Relaxed structures from a DFT study of Co on Cd's site at the I2 stacking fault on (0001) in CdS (P63mc)

They can include metastable forms and reference structures, such as a clean host or a free molecule. Learned potentials proposed many of the starting structures, and made any amorphous part.

A guest at one site (Cd95CoS96, net moment 3 μB), relaxed in r2SCAN:
192
Lattice="12.4917 -7.2121 0 0 14.4242 0 -2.082 -1.202 27.0713" pbc="T T T"
S 0 0.001 2.334
S 6.246 -3.606 2.541
S 10.413 -3.611 2.539
S 4.157 0.001 2.539
S 8.328 0.001 2.537
S 2.079 3.601 2.538
S 6.245 3.606 2.541
S 10.413 3.613 2.539
S 0 7.213 2.541
S 4.164 7.213 2.536
S 8.335 7.213 2.539
S 2.079 10.824 2.539
Cd 10.448 -6.031 3.326
Cd 2.044 1.181 3.326
Cd 0 12.065 3.326
Cd 4.164 -2.403 3.371
Cd 8.331 -2.405 3.37
Cd 6.242 1.201 3.37
Cd 10.41 1.207 3.37
Cd 0 4.809 3.371
Cd 4.16 4.807 3.37
Cd 8.328 4.809 3.371
Cd 2.082 8.419 3.37
Cd 6.249 8.413 3.37
S 10.425 -6.018 5.883
S 4.164 -2.404 5.92
S 8.33 -2.404 5.92
S 2.067 1.194 5.883
S 6.244 1.201 5.92
S 10.41 1.205 5.92
S 0 4.809 5.92
S 4.162 4.807 5.92
S 8.328 4.808 5.92
S 2.082 8.417 5.92
S 6.248 8.414 5.92
S 0 12.038 5.883
Cd 10.412 -3.618 6.74
Cd 4.152 0.005 6.741
Cd 2.08 3.594 6.741
Cd 10.42 3.615 6.74
Cd 8.34 7.218 6.74
Cd 2.072 10.827 6.741
Cd 6.247 -3.606 6.756
Cd 0.001 0.001 6.768
Cd 8.328 0.001 6.756
Cd 6.245 3.606 6.755
Cd 0 7.213 6.756
Cd 4.164 7.213 6.756
S 6.246 -3.605 9.306
S 10.41 -3.609 9.294
S 0.001 0.001 9.311
S 4.16 0.002 9.295
S 8.328 0.002 9.307
S 2.081 3.602 9.295
S 6.246 3.607 9.306
S 10.414 3.608 9.294
S 0.001 7.213 9.306
S 4.165 7.212 9.307
S 8.331 7.215 9.294
S 2.079 10.82 9.294
Cd 10.408 -6.008 10.142
Cd 4.161 -2.402 10.133
Cd 8.331 -2.404 10.137
Cd 2.084 1.204 10.146
Cd 6.242 1.201 10.137
Cd 10.41 1.206 10.138
Cd 0 4.805 10.133
Cd 4.16 4.806 10.137
Cd 8.331 4.811 10.13
Cd 2.083 8.418 10.137
Cd 6.249 8.414 10.138
Cd 0.001 12.018 10.142
S 10.41 -6.008 12.692
S 4.165 -2.405 12.687
S 8.33 -2.402 12.69
S 2.082 1.203 12.696
S 6.242 1.201 12.69
S 10.41 1.204 12.691
S 0 4.81 12.687
S 4.161 4.806 12.69
S 8.328 4.809 12.684
S 2.084 8.415 12.69
S 6.247 8.414 12.691
S 0.001 12.02 12.692
Cd 8.327 -4.805 13.53
Cd 2.085 -1.204 13.53
Cd 6.246 -1.203 13.532
Cd 10.411 -1.2 13.534
Cd 0 2.408 13.53
Cd 4.165 2.405 13.538
Cd 8.325 2.405 13.526
Cd 2.081 6.011 13.532
Cd 6.245 6.008 13.526
Cd 10.408 6.01 13.527
Cd 0.002 9.615 13.53
Cd 4.166 9.617 13.534
S 8.328 -4.804 16.082
S 2.084 -1.204 16.082
S 6.246 -1.202 16.085
S 10.41 -1.202 16.088
S -0.001 2.408 16.082
S 4.164 2.405 16.091
S 8.324 2.404 16.078
S 2.082 6.011 16.085
S 6.244 6.008 16.078
S 10.409 6.01 16.079
S 0.003 9.616 16.082
S 4.164 9.617 16.088
Cd 6.247 -3.606 16.928
Cd 10.409 -3.606 16.932
Cd 0.002 0.002 16.913
Cd 4.163 -0.001 16.929
Cd 8.327 0.002 16.926
Cd 2.08 3.607 16.928
Cd 6.248 3.608 16.932
Cd 10.409 3.603 16.913
Cd 0 7.214 16.928
Cd 4.165 7.211 16.926
Cd 8.324 7.214 16.913
Cd 2.081 10.819 16.932
S 6.251 -3.607 19.48
S 10.409 -3.609 19.484
S 0.003 0.002 19.463
S 4.16 -0.004 19.48
S 8.326 0.006 19.479
S 2.076 3.606 19.48
S 6.249 3.609 19.484
S 10.409 3.603 19.462
S 0.001 7.218 19.48
S 4.167 7.208 19.479
S 8.324 7.214 19.462
S 2.078 10.82 19.484
Cd 8.329 -4.817 20.324
Cd 2.073 -1.198 20.324
Cd 6.246 -1.201 20.315
Cd 10.409 -1.2 20.307
Cd -0.002 2.396 20.324
Cd 4.163 2.404 20.306
Cd 8.335 2.41 20.324
Cd 2.082 6.011 20.315
Cd 6.254 6.014 20.324
Cd 10.409 6.01 20.279
Cd -0.008 9.622 20.324
Cd 4.165 9.616 20.307
S 10.409 6.011 22.824
S 8.327 -4.831 22.877
S 2.061 -1.19 22.877
S 6.246 -1.201 22.867
S 10.409 -1.202 22.858
S 0 2.381 22.877
S 4.164 2.405 22.858
S 8.348 2.416 22.877
S 2.082 6.011 22.867
S 6.265 6.023 22.877
S -0.021 9.628 22.877
S 4.162 9.617 22.858
Cd 6.248 -3.61 23.696
Cd 10.409 -3.609 23.683
Cd -0.034 -0.019 23.744
Cd 4.158 0.001 23.696
Cd 8.33 0.005 23.696
Cd 2.079 3.602 23.696
Cd 6.248 3.608 23.684
Cd 10.409 3.645 23.745
Cd -0.003 7.217 23.696
Cd 4.169 7.213 23.696
Cd 8.361 7.193 23.744
Cd 2.079 10.82 23.683
S 6.277 -3.628 26.246
S 10.409 -3.599 26.231
S 4.128 -0.015 26.245
S 8.331 0.039 26.246
S 2.05 3.584 26.245
S 6.24 3.603 26.232
S 4.198 7.197 26.246
S -0.004 7.251 26.245
S 2.087 10.815 26.231
S -0.172 -0.099 26.303
S 10.409 3.805 26.303
S 8.499 7.114 26.303
Cd 8.361 -4.863 27.062
Cd 4.171 -4.812 27.064
Co -2.082 -1.201 27.066
Cd 2.017 -1.204 27.061
Cd 6.245 -1.201 27.056
Cd -0.035 2.35 27.061
Cd 4.156 2.4 27.064
Cd 8.358 2.462 27.062
Cd -2.082 6.019 27.064
Cd 2.081 6.01 27.056
Cd 6.31 6.009 27.062
Cd -0.031 9.674 27.062
